Relaxed surfaces of TiMoN2 (Pmmn)

Miller indices refer to the conventional cell with roughly a = 2.9 Å, b = 5.4 Å, c = 5.0 Å. A slab's termination, or an adsorbate's site, needn't be the most stable one. Unless it was free, the lattice is the bulk crystal's, which may come from another functional.

A (001) slab (4 Mo, 8 N and 4 Ti atoms), relaxed in r2SCAN:
16
Lattice="2.8756 0 0 0 5.4006 0 0 0 23.774" pbc="T T F"
Mo 2.157 4.05 7.513
N 0.719 2.729 8.162
N 0.719 5.372 8.162
Ti 2.157 1.35 8.923
Ti 0.719 4.05 9.855
N 2.157 2.703 10.644
N 2.157 5.398 10.644
Mo 0.719 1.35 11.416
Mo 2.157 4.05 12.358
N 0.719 0.003 13.13
N 0.719 2.698 13.13
Ti 2.157 1.35 13.919
Ti 0.719 4.05 14.851
N 2.157 0.028 15.612
N 2.157 2.672 15.612
Mo 0.719 1.35 16.261

A (001) slab with H added as an adsorbate (1 H, 12 Mo, 24 N and 12 Ti atoms), relaxed in r2SCAN with the first 24 atoms held:
49
Lattice="2.8756 5.4006 0 -5.7513 5.4006 0 0 0 23.774" pbc="T T F"
Mo -3.595 4.05 6.263
Mo -0.719 4.05 6.263
Mo 2.157 4.05 6.263
N -2.157 2.729 6.912
N 0.719 2.729 6.912
N -5.032 5.372 6.912
N -2.157 5.372 6.912
N 0.719 5.372 6.912
N -2.157 8.129 6.912
Ti -0.719 1.35 7.673
Ti -3.595 6.751 7.673
Ti -0.719 6.751 7.673
Ti -2.157 4.05 8.605
Ti 0.719 4.05 8.605
Ti -2.157 9.451 8.605
N -0.719 2.703 9.394
N -3.595 5.398 9.394
N -0.719 5.398 9.394
N 2.157 5.398 9.394
N -3.595 8.103 9.394
N -0.719 8.103 9.394
Mo 0.719 1.35 10.166
Mo -2.157 6.751 10.166
Mo 0.719 6.751 10.166
Mo 2.156 4.049 11.107
Mo -3.594 4.053 11.107
Mo -0.719 4.051 11.109
N -2.156 2.699 11.88
N 0.714 2.7 11.881
N -5.039 5.403 11.876
N -2.152 5.402 11.88
N 0.718 5.402 11.88
N -2.15 8.1 11.876
Ti -0.72 1.352 12.665
Ti -0.718 6.75 12.665
Ti -3.595 6.751 12.704
Ti 0.727 4.048 13.593
Ti -2.164 4.052 13.593
Ti -2.157 9.451 13.583
N -3.594 5.434 14.296
N -3.595 8.066 14.295
N -0.696 2.663 14.373
N -0.742 5.438 14.373
N 2.179 5.443 14.371
N -0.742 8.058 14.371
Mo 0.719 6.751 15.014
Mo -2.163 6.749 15.073
Mo -5.026 6.751 15.073
H -3.594 6.747 16.384

A (001) slab with H added as an adsorbate (1 H, 12 Mo, 24 N and 12 Ti atoms), relaxed in r2SCAN with the first 24 atoms held:
49
Lattice="2.8756 5.4006 0 -5.7513 5.4006 0 0 0 23.774" pbc="T T F"
Mo -3.595 4.05 6.263
Mo -0.719 4.05 6.263
Mo 2.157 4.05 6.263
N -2.157 2.729 6.912
N 0.719 2.729 6.912
N -5.032 5.372 6.912
N -2.157 5.372 6.912
N 0.719 5.372 6.912
N -2.157 8.129 6.912
Ti -0.719 1.35 7.673
Ti -3.595 6.751 7.673
Ti -0.719 6.751 7.673
Ti -2.157 4.05 8.605
Ti 0.719 4.05 8.605
Ti -2.157 9.451 8.605
N -0.719 2.703 9.394
N -3.595 5.398 9.394
N -0.719 5.398 9.394
N 2.157 5.398 9.394
N -3.595 8.103 9.394
N -0.719 8.103 9.394
Mo 0.719 1.35 10.166
Mo -2.157 6.751 10.166
Mo 0.719 6.751 10.166
Mo -0.72 4.049 11.106
Mo -3.595 4.054 11.109
Mo -3.594 9.451 11.108
N -2.163 2.698 11.873
N 0.718 2.705 11.879
N -5.033 5.401 11.875
N -2.155 5.401 11.878
N 0.717 5.399 11.878
N -2.15 8.101 11.874
Ti -0.715 1.351 12.682
Ti -0.719 6.737 12.663
Ti -3.6 6.753 12.681
Ti -2.151 4.029 13.606
Ti 0.72 4.019 13.611
Ti -2.164 9.437 13.609
N -0.745 2.643 14.318
N -3.571 8.042 14.315
N -3.583 5.408 14.382
N -0.718 5.413 14.358
N 2.144 5.404 14.38
N -0.719 8.067 14.371
Mo -5.033 6.707 15.049
Mo -2.146 6.74 15.004
Mo 0.708 6.74 15.005
H 0.718 2.323 16.45

A (001) slab with N added as an adsorbate (12 Mo, 25 N and 12 Ti atoms), relaxed in r2SCAN with the first 24 atoms held:
49
Lattice="2.8756 5.4006 0 -5.7513 5.4006 0 0 0 23.774" pbc="T T F"
Mo -3.595 4.05 6.263
Mo -0.719 4.05 6.263
Mo 2.157 4.05 6.263
N -2.157 2.729 6.912
N 0.719 2.729 6.912
N -5.032 5.372 6.912
N -2.157 5.372 6.912
N 0.719 5.372 6.912
N -2.157 8.129 6.912
Ti -0.719 1.35 7.673
Ti -3.595 6.751 7.673
Ti -0.719 6.751 7.673
Ti -2.157 4.05 8.605
Ti 0.719 4.05 8.605
Ti -2.157 9.451 8.605
N -0.719 2.703 9.394
N -3.595 5.398 9.394
N -0.719 5.398 9.394
N 2.157 5.398 9.394
N -3.595 8.103 9.394
N -0.719 8.103 9.394
Mo 0.719 1.35 10.166
Mo -2.157 6.751 10.166
Mo 0.719 6.751 10.166
Mo 2.152 4.048 11.104
Mo -3.59 4.053 11.104
Mo -0.719 4.051 11.109
N -2.154 2.705 11.886
N 0.703 2.701 11.875
N -5.047 5.398 11.867
N -2.141 5.4 11.875
N 0.716 5.396 11.886
N -2.142 8.104 11.867
Ti -0.719 1.347 12.681
Ti -3.595 6.751 12.671
Ti -0.72 6.753 12.682
Ti 0.718 4.038 13.611
Ti -2.158 4.063 13.611
Ti -2.158 9.451 13.582
N -3.595 5.437 14.222
N -3.595 8.065 14.222
N -0.699 2.664 14.4
N -0.74 5.437 14.4
N 2.173 5.435 14.394
N -0.737 8.066 14.395
Mo 0.718 6.751 15.008
Mo -4.948 6.75 15.129
Mo -2.242 6.751 15.129
N -3.598 6.752 16.489

A (001) slab with N added as an adsorbate (12 Mo, 25 N and 12 Ti atoms), relaxed in r2SCAN with the first 24 atoms held:
49
Lattice="2.8756 5.4006 0 -5.7513 5.4006 0 0 0 23.774" pbc="T T F"
Mo -3.595 4.05 6.263
Mo -0.719 4.05 6.263
Mo 2.157 4.05 6.263
N -2.157 2.729 6.912
N 0.719 2.729 6.912
N -5.032 5.372 6.912
N -2.157 5.372 6.912
N 0.719 5.372 6.912
N -2.157 8.129 6.912
Ti -0.719 1.35 7.673
Ti -3.595 6.751 7.673
Ti -0.719 6.751 7.673
Ti -2.157 4.05 8.605
Ti 0.719 4.05 8.605
Ti -2.157 9.451 8.605
N -0.719 2.703 9.394
N -3.595 5.398 9.394
N -0.719 5.398 9.394
N 2.157 5.398 9.394
N -3.595 8.103 9.394
N -0.719 8.103 9.394
Mo 0.719 1.35 10.166
Mo -2.157 6.751 10.166
Mo 0.719 6.751 10.166
Mo -0.717 4.043 11.107
Mo -3.596 4.057 11.107
Mo 2.157 4.05 11.113
N -2.165 2.699 11.872
N 0.721 2.689 11.892
N -5.035 5.412 11.892
N -2.148 5.402 11.872
N 0.71 5.396 11.871
N -2.148 8.105 11.871
Ti -0.758 1.345 12.658
Ti -3.555 6.755 12.658
Ti -0.719 6.751 12.653
Ti 0.725 3.998 13.617
Ti -2.157 4.05 13.604
Ti -2.163 9.504 13.618
N -0.737 2.656 14.337
N -3.577 5.444 14.338
N 2.134 5.434 14.344
N -3.572 8.067 14.343
N -0.719 5.404 14.371
N -0.719 8.096 14.371
Mo 0.675 6.744 14.984
Mo -2.113 6.756 14.984
Mo 0.719 1.351 15.232
N 0.72 1.359 16.893

A (001) slab (6 Mo, 12 N and 6 Ti atoms), relaxed in r2SCAN:
24
Lattice="2.8756 0 0 0 5.4006 0 0 0 28.7489" pbc="T T F"
Mo 2.157 4.05 7.512
N 0.719 2.728 8.163
N 0.719 5.373 8.163
Ti 2.157 1.35 8.931
Ti 0.719 4.05 9.851
N 2.157 0.003 10.64
N 2.157 2.698 10.64
Mo 0.719 1.35 11.43
Mo 2.157 4.05 12.34
N 0.719 0.003 13.127
N 0.719 2.697 13.127
Ti 2.157 1.35 13.967
Ti 0.719 4.05 14.781
N 2.157 2.704 15.622
N 2.157 5.397 15.622
Mo 0.719 1.35 16.409
Mo 2.157 4.05 17.319
N 0.719 2.703 18.109
N 0.719 5.398 18.109
Ti 2.157 1.35 18.898
Ti 0.719 4.05 19.818
N 2.157 0.028 20.586
N 2.157 2.673 20.586
Mo 0.719 1.35 21.237

A (012) slab (10 Mo, 20 N and 10 Ti atoms), relaxed in r2SCAN:
40
Lattice="2.8756 0 0 0 11.8918 0 0 0 25.9997" pbc="T T F"
N 0.719 2.074 7.565
Ti 0.719 3.761 8.401
N 2.157 5.352 8.383
Mo 2.157 9.757 8.403
N 0.719 11.263 8.413
Ti 2.157 1.109 8.499
Mo 0.719 6.915 8.718
N 0.719 8.841 9.609
N 2.157 2.956 9.675
Ti 0.719 10.838 10.502
Mo 2.157 4.912 10.588
N 2.157 0.5 10.72
N 0.719 6.459 10.713
Mo 0.719 2.05 10.924
Ti 2.157 8.061 10.921
N 0.719 4.003 11.878
N 2.157 9.957 11.866
Ti 0.719 5.935 12.812
Mo 2.157 11.879 12.827
N 0.719 1.549 13.012
N 2.157 7.519 12.987
Ti 2.157 3.133 13.188
Mo 0.719 9.08 13.173
N 2.157 5.065 14.122
N 0.719 11.003 14.134
Ti 0.719 1.007 15.079
Mo 2.157 7.018 15.076
N 2.157 2.609 15.286
N 0.719 8.568 15.28
Mo 0.719 4.156 15.411
Ti 2.157 10.121 15.498
N 0.719 6.112 16.324
N 2.157 0.227 16.391
Mo 2.157 2.153 17.281
Ti 0.719 7.959 17.501
N 0.719 3.716 17.617
Ti 2.157 5.307 17.599
N 2.157 9.696 17.587
Mo 0.719 11.203 17.596
N 2.157 6.994 18.434

A (101) slab (10 Mo, 20 N and 10 Ti atoms), relaxed in r2SCAN:
40
Lattice="5.4006 0 0 0 5.7462 0 0 0 26.3417" pbc="T T F"
Mo 4.05 1.433 7.579
Ti 4.05 4.315 7.576
N 2.718 2.892 8.218
N 5.383 2.892 8.218
N 2.708 5.736 8.175
N 5.393 5.736 8.175
Ti 1.35 4.328 8.942
Mo 1.35 1.42 8.969
Mo 4.05 2.912 9.882
Ti 4.05 5.713 9.918
N 0.01 1.445 10.673
N 2.69 1.445 10.673
N 0.007 4.315 10.691
N 2.693 4.315 10.691
Ti 1.35 0.027 11.473
Mo 1.35 2.855 11.496
Ti 4.05 1.424 12.37
Mo 4.05 4.329 12.358
N 2.704 0.009 13.172
N 5.397 0.009 13.172
N 0.004 2.869 13.17
N 2.697 2.869 13.17
Ti 1.35 1.454 13.972
Mo 1.35 4.296 13.983
Mo 4.05 0.023 14.846
Ti 4.05 2.851 14.869
N 2.711 1.433 15.669
N 5.39 1.433 15.669
N 2.708 4.309 15.651
N 5.393 4.309 15.651
Ti 1.35 2.911 16.423
Mo 1.35 5.712 16.46
Mo 4.05 1.458 17.373
Ti 4.05 4.297 17.399
N 0.017 5.732 18.124
N 2.683 5.732 18.124
N 0.008 2.889 18.167
N 2.693 2.889 18.167
Mo 1.35 1.445 18.762
Ti 1.35 4.309 18.766

A (111) slab (10 Mo, 20 N and 10 Ti atoms), relaxed in r2SCAN:
40
Lattice="5.7462 0 0 1.4391 5.9468 0 0 0 26.0046" pbc="T T F"
N 5.711 1.028 7.543
Ti 1.443 5.186 8.34
N 2.869 3.506 8.404
N 5.795 3.593 8.418
Mo 4.328 4.976 8.511
Ti 1.353 2.02 8.618
Mo 4.343 1.874 8.656
N 1.414 0.004 9.639
N 4.329 0.026 9.646
Mo 2.843 4.019 10.54
Ti 5.796 4.012 10.576
N 1.43 2.462 10.716
N 4.301 2.455 10.727
Mo 2.899 0.885 10.918
Ti 5.739 0.879 10.923
N 1.439 4.902 11.882
N 4.306 4.917 11.884
Mo 1.414 2.978 12.811
Ti 4.33 2.977 12.82
N 2.871 1.41 12.995
N 5.743 1.409 13.01
Mo 2.894 5.789 13.194
Ti 5.724 5.79 13.185
N 5.748 3.85 14.121
N 2.868 3.864 14.123
Ti 2.876 1.941 15.081
Mo 5.716 1.935 15.087
N 1.438 0.358 15.289
N 4.314 0.365 15.278
Ti 4.257 4.754 15.428
Mo 1.464 4.748 15.465
N 1.454 2.816 16.366
N 4.285 2.794 16.358
Mo 4.271 0.946 17.348
Ti 1.515 0.8 17.386
Mo 5.725 3.791 17.494
N 4.259 5.174 17.586
N 1.438 5.261 17.6
Ti 2.864 3.581 17.665
N 2.903 1.792 18.462
